Relaxed structures: P213 ZrOS(100) on P63/mmc MoSe2(0001)

3 cells of ZrOS(100) on 10 of MoSe2(0001), with [010] along [1-100]; the film is strained by +0.4% and −3.4% in the plane and +1.7% along its normal. The learned potential PET-MAD placed the film on the substrate, for up to three pairs of terminations. DFT then relaxed up to 6 Å on each side of the interface, with the rest of the substrate held and the rest of the film rigid, and the same atoms of each slab alone.

The interface (40 Mo, 42 O, 42 S, 80 Se and 42 Zr atoms), relaxed in r2SCAN+rVV10:
246
Lattice="0 5.733 0 -16.5498 0 0 0 0 60.48" pbc="T T F"
Se -14.89 0.955 6.735
Se -11.58 0.955 6.735
Se -8.27 0.955 6.735
Se -4.96 0.955 6.735
Se -1.65 0.955 6.735
Se -16.545 3.822 6.735
Se -13.235 3.822 6.735
Se -9.925 3.822 6.735
Se -6.615 3.822 6.735
Se -3.305 3.822 6.735
Mo -16.547 1.91 8.389
Mo -13.237 1.91 8.389
Mo -9.927 1.91 8.389
Mo -6.617 1.91 8.389
Mo -3.307 1.91 8.389
Mo -14.892 4.777 8.389
Mo -11.582 4.777 8.389
Mo -8.272 4.777 8.389
Mo -4.962 4.777 8.389
Mo -1.652 4.777 8.389
Se -14.892 0.954 10.038
Se -11.582 0.954 10.038
Se -8.273 0.954 10.038
Se -4.963 0.954 10.038
Se -1.653 0.954 10.038
Se -16.547 3.821 10.038
Se -13.237 3.821 10.038
Se -9.928 3.821 10.038
Se -6.617 3.821 10.038
Se -3.308 3.821 10.038
Se -13.24 1.911 13.323
Se -9.93 1.911 13.323
Se -6.62 1.911 13.323
Se -3.31 1.911 13.323
Se 0 1.911 13.323
Se -14.895 4.777 13.323
Se -11.585 4.777 13.323
Se -8.275 4.777 13.323
Se -4.965 4.777 13.323
Se -1.655 4.777 13.323
Mo -14.895 0.956 14.982
Mo -11.585 0.956 14.982
Mo -8.275 0.956 14.982
Mo -4.965 0.956 14.982
Mo -1.655 0.956 14.982
Mo -13.24 3.822 14.982
Mo -9.93 3.822 14.982
Mo -6.62 3.822 14.982
Mo -3.31 3.822 14.982
Mo 0 3.822 14.982
Se -13.24 1.911 16.642
Se -9.93 1.911 16.642
Se -6.62 1.911 16.642
Se -3.31 1.911 16.642
Se 0 1.911 16.642
Se -14.895 4.777 16.642
Se -11.585 4.777 16.642
Se -8.275 4.777 16.642
Se -4.965 4.777 16.642
Se -1.655 4.777 16.642
Se -14.895 0.956 19.886
Se -11.585 0.956 19.886
Se -8.275 0.956 19.886
Se -4.965 0.956 19.886
Se -1.655 0.956 19.886
Se -13.24 3.822 19.886
Se -9.93 3.822 19.886
Se -6.62 3.822 19.886
Se -3.31 3.822 19.886
Se 0 3.822 19.886
Mo -13.24 1.911 21.545
Mo -9.93 1.911 21.545
Mo -6.62 1.911 21.545
Mo -3.31 1.911 21.545
Mo 0 1.911 21.545
Mo -14.895 4.777 21.545
Mo -11.585 4.777 21.545
Mo -8.275 4.777 21.545
Mo -4.965 4.777 21.545
Mo -1.655 4.777 21.545
Se -14.895 0.956 23.204
Se -11.585 0.956 23.204
Se -8.275 0.956 23.204
Se -4.965 0.956 23.204
Se -1.655 0.956 23.204
Se -13.24 3.822 23.204
Se -9.93 3.822 23.204
Se -6.62 3.822 23.204
Se -3.31 3.822 23.204
Se 0 3.822 23.204
Se -13.244 1.871 26.436
Se -9.936 1.873 26.434
Se -6.627 1.875 26.432
Se -3.317 1.872 26.43
Se -0.005 1.873 26.429
Se -14.897 4.73 26.44
Se -11.592 4.726 26.442
Se -8.281 4.736 26.442
Se -4.971 4.726 26.438
Se -1.662 4.733 26.435
Mo -14.905 0.913 28.085
Mo -11.587 0.907 28.085
Mo -8.281 0.922 28.089
Mo -4.973 0.907 28.079
Mo -1.659 0.917 28.082
Mo -13.245 3.776 28.107
Mo -9.936 3.778 28.1
Mo -6.625 3.778 28.101
Mo -3.315 3.777 28.099
Mo -0.007 3.778 28.092
Se -13.244 1.847 29.734
Se -6.615 1.859 29.744
Se -3.324 1.852 29.732
Se -14.91 4.743 29.748
Se -1.656 4.747 29.74
Se -8.281 4.752 29.742
Se -9.941 1.862 29.751
Se -0.007 1.867 29.752
Se -11.586 4.736 29.761
Se -4.969 4.737 29.76
S -8.111 3.009 32.662
S -2.499 3.189 32.69
S -13.51 3.325 32.709
O -5.468 2.663 33.734
O -10.979 2.517 33.795
O -16.451 2.627 33.786
Zr -9.657 3.906 34.163
Zr -15.164 4.03 34.19
Zr -4.12 3.992 34.17
Zr -12.515 2.211 34.921
Zr -6.961 2.174 34.877
Zr -1.444 2.223 34.896
S -9.172 0.566 35.191
S -3.683 0.637 35.201
S -14.728 0.656 35.256
O -8.292 3.519 35.594
O -13.84 3.581 35.639
O -2.783 3.568 35.617
O -12.027 0.791 36.444
O -6.519 0.782 36.443
O -1.013 0.806 36.443
S -11.093 3.643 36.524
S -5.573 3.637 36.519
S -0.069 3.662 36.543
Zr -13.332 5.018 37.012
Zr -7.817 4.989 36.978
Zr -2.306 5.017 36.997
Zr -16.145 1.395 37.843
Zr -10.618 1.388 37.847
Zr -5.115 1.393 37.845
O -14.88 5.549 38.272
O -9.362 5.537 38.255
O -3.851 5.546 38.261
S -13.866 2.705 38.413
S -8.351 2.7 38.408
S -2.837 2.706 38.411
S -12.079 5.598 39.342
S -6.562 5.598 39.342
S -1.045 5.598 39.342
O -11.071 2.672 39.427
O -5.554 2.672 39.427
O -0.037 2.672 39.427
Zr -15.337 4.254 39.879
Zr -9.82 4.254 39.879
Zr -4.303 4.254 39.879
Zr -12.579 2.135 40.745
Zr -7.063 2.135 40.745
Zr -1.546 2.135 40.745
O -13.831 3.715 41.199
O -8.315 3.715 41.199
O -2.798 3.715 41.199
S -14.84 0.792 41.281
S -9.324 0.792 41.281
S -3.807 0.792 41.281
S -11.117 3.661 42.245
S -5.601 3.661 42.245
S -0.084 3.661 42.245
O -12.124 0.851 42.329
O -6.608 0.851 42.329
O -1.091 0.851 42.329
Zr -13.377 5.003 42.781
Zr -7.86 5.003 42.781
Zr -2.343 5.003 42.781
Zr -16.132 1.389 43.648
Zr -10.616 1.389 43.648
Zr -5.099 1.389 43.648
O -14.88 5.541 44.101
O -9.364 5.541 44.101
O -3.847 5.541 44.101
S -13.872 2.73 44.185
S -8.355 2.73 44.185
S -2.839 2.73 44.185
S -12.079 5.598 45.146
S -6.562 5.598 45.146
S -1.045 5.598 45.146
O -11.071 2.672 45.232
O -5.554 2.672 45.232
O -0.037 2.672 45.232
Zr -15.337 4.254 45.684
Zr -9.82 4.254 45.684
Zr -4.303 4.254 45.684
Zr -12.579 2.135 46.55
Zr -7.063 2.135 46.55
Zr -1.546 2.135 46.55
O -13.831 3.715 47.004
O -8.315 3.715 47.004
O -2.798 3.715 47.004
S -14.84 0.792 47.085
S -9.324 0.792 47.085
S -3.807 0.792 47.085
S -11.106 3.697 48.015
S -5.59 3.697 48.015
S -0.073 3.697 48.015
O -12.127 0.851 48.168
O -6.61 0.851 48.168
O -1.093 0.851 48.168
Zr -13.388 5.001 48.583
Zr -7.872 5.001 48.583
Zr -2.355 5.001 48.583
Zr -16.089 1.379 49.422
Zr -10.573 1.379 49.422
Zr -5.056 1.379 49.422
S -13.832 2.764 49.902
S -8.315 2.764 49.902
S -2.798 2.764 49.902
O -14.78 5.62 50.002
O -9.264 5.62 50.002
O -3.747 5.62 50.002
O -16.531 2.802 50.828
O -11.014 2.802 50.828
O -5.498 2.802 50.828
S -11.948 0.027 51.227
S -6.431 0.027 51.227
S -0.915 0.027 51.227
Zr -15.246 4.199 51.527
Zr -9.729 4.199 51.527
Zr -4.213 4.199 51.527
Zr -12.412 2.431 52.239
Zr -6.895 2.431 52.239
Zr -1.379 2.431 52.239
O -13.773 3.747 52.688
O -8.257 3.747 52.688
O -2.74 3.747 52.688
S -16.393 3.308 53.773
S -10.876 3.308 53.773
S -5.36 3.308 53.773

The strained slab of P213 ZrOS(100) alone (42 O, 42 S and 42 Zr atoms), relaxed in r2SCAN+rVV10:
126
Lattice="0 5.733 0 -16.5498 0 0 0 0 34.56" pbc="T T F"
S -13.612 3.084 6.725
S -8.094 3.089 6.724
S -2.563 3.115 6.732
O -16.501 2.63 7.843
O -10.994 2.6 7.847
O -5.474 2.625 7.831
Zr -9.643 3.947 8.237
Zr -15.154 3.977 8.228
Zr -4.126 3.967 8.238
Zr -12.505 2.196 8.976
Zr -6.979 2.187 8.958
Zr -1.464 2.201 8.965
S -14.724 0.621 9.295
S -9.196 0.597 9.278
S -3.685 0.616 9.284
O -8.299 3.542 9.678
O -13.817 3.569 9.675
O -2.783 3.559 9.681
O -12.041 0.787 10.517
O -6.527 0.784 10.515
O -1.012 0.792 10.516
S -11.097 3.641 10.605
S -5.58 3.637 10.598
S -0.062 3.645 10.603
Zr -13.34 5.007 11.072
Zr -7.823 4.997 11.063
Zr -2.306 5.006 11.068
Zr -16.149 1.39 11.915
Zr -10.629 1.387 11.917
Zr -5.117 1.387 11.915
O -14.884 5.545 12.341
O -9.367 5.54 12.335
O -3.853 5.542 12.336
S -13.873 2.701 12.48
S -8.356 2.699 12.483
S -2.841 2.7 12.482
S -12.084 5.593 13.413
S -6.568 5.593 13.413
S -1.051 5.593 13.413
O -11.076 2.667 13.499
O -5.56 2.667 13.499
O -0.043 2.667 13.499
Zr -15.342 4.249 13.951
Zr -9.826 4.249 13.951
Zr -4.309 4.249 13.951
Zr -12.585 2.13 14.816
Zr -7.068 2.13 14.816
Zr -1.552 2.13 14.816
O -13.837 3.71 15.271
O -8.32 3.71 15.271
O -2.804 3.71 15.271
S -14.846 0.787 15.352
S -9.329 0.787 15.352
S -3.813 0.787 15.352
S -11.123 3.655 16.317
S -5.606 3.655 16.317
S -0.09 3.655 16.317
O -12.13 0.846 16.4
O -6.613 0.846 16.4
O -1.097 0.846 16.4
Zr -13.382 4.998 16.852
Zr -7.866 4.998 16.852
Zr -2.349 4.998 16.852
Zr -16.138 1.384 17.719
Zr -10.621 1.384 17.719
Zr -5.105 1.384 17.719
O -14.886 5.536 18.172
O -9.369 5.536 18.172
O -3.853 5.536 18.172
S -13.878 2.725 18.256
S -8.361 2.725 18.256
S -2.845 2.725 18.256
S -12.084 5.593 19.218
S -6.568 5.593 19.218
S -1.051 5.593 19.218
O -11.076 2.667 19.303
O -5.56 2.667 19.303
O -0.043 2.667 19.303
Zr -15.342 4.249 19.755
Zr -9.826 4.249 19.755
Zr -4.309 4.249 19.755
Zr -12.585 2.13 20.621
Zr -7.068 2.13 20.621
Zr -1.552 2.13 20.621
O -13.837 3.71 21.075
O -8.32 3.71 21.075
O -2.804 3.71 21.075
S -14.846 0.787 21.157
S -9.329 0.787 21.157
S -3.813 0.787 21.157
S -11.112 3.692 22.086
S -5.596 3.692 22.086
S -0.079 3.692 22.086
O -12.132 0.845 22.24
O -6.616 0.845 22.24
O -1.099 0.845 22.24
Zr -13.394 4.995 22.654
Zr -7.877 4.995 22.654
Zr -2.361 4.995 22.654
Zr -16.095 1.374 23.494
Zr -10.578 1.374 23.494
Zr -5.062 1.374 23.494
S -13.837 2.758 23.973
S -8.321 2.758 23.973
S -2.804 2.758 23.973
O -14.786 5.615 24.073
O -9.27 5.615 24.073
O -3.753 5.615 24.073
O -16.537 2.797 24.899
O -11.02 2.797 24.899
O -5.503 2.797 24.899
S -11.954 0.022 25.298
S -6.437 0.022 25.298
S -0.92 0.022 25.298
Zr -15.252 4.194 25.599
Zr -9.735 4.194 25.599
Zr -4.218 4.194 25.599
Zr -12.418 2.425 26.31
Zr -6.901 2.425 26.31
Zr -1.384 2.425 26.31
O -13.779 3.742 26.759
O -8.263 3.742 26.759
O -2.746 3.742 26.759
S -16.399 3.303 27.844
S -10.882 3.303 27.844
S -5.365 3.303 27.844
